Relaxed point defects in Tc5Si3 (I4/mcm)

Each is one defect in a periodic cell, named by the atoms that it adds and removes. Nearby atoms may have rearranged, and its site needn't be the most stable one. Unless it was free, the lattice is the bulk crystal's, which may come from another functional.

One interstitial H atom (HSi18Tc30), relaxed in r2SCAN with the lattice free:
49
Lattice="0.0066 -9.401 -0.0069 9.401 -0.0066 0.0069 -4.6916 -4.6916 7.2433" pbc="T T T"
Si 7.808 -6.305 0.044
Tc 4.012 -2.644 0.033
Tc 2.061 -0.693 0.033
Si 0.013 -9.429 1.186
Tc 4.709 -9.404 1.22
Tc 0.015 -4.69 1.189
Si 4.678 -4.699 1.193
Tc -0.659 -7.374 2.328
Tc 6.732 -5.37 2.335
Tc 7.325 -10.114 2.392
Tc 2.096 -8.688 2.44
Si 6.311 -7.802 2.401
Tc 3.999 -6.787 2.392
Si 1.608 -6.292 2.433
Tc 2.608 -3.99 2.416
Si 7.814 -3.104 2.44
Tc 5.418 -2.616 2.447
Tc 0.715 -2.097 2.416
Si 3.114 -1.592 2.389
H -1.267 -5.972 3.21
Si 0.014 -9.393 3.61
Tc 4.723 -9.39 3.627
Tc -0.007 -4.712 3.628
Si 4.713 -4.697 3.617
Si 1.609 -12.504 4.82
Tc 4.005 -11.999 4.825
Tc -0.69 -11.48 4.806
Si -3.085 -10.992 4.797
Tc 2.114 -10.108 4.825
Tc -2.055 -8.691 4.821
Si 3.115 -7.797 4.804
Tc 0.716 -7.312 4.847
Tc 5.415 -6.767 4.828
Tc 2.627 -5.402 4.813
Tc -2.607 -3.989 4.847
Si -1.605 -6.31 5.134
Si 0.012 -9.402 6.025
Tc 4.712 -9.401 6.036
Tc 0.03 -4.676 6.05
Si 4.704 -4.699 6.032
Tc 2.628 -13.393 7.227
Si -1.577 -12.497 7.235
Tc -3.968 -12 7.203
Tc 0.72 -11.484 7.227
Tc -2.085 -10.102 7.235
Tc 2.106 -8.68 7.21
Si -3.088 -7.793 7.215
Tc 4.004 -6.797 7.242
Si 1.609 -6.289 7.241
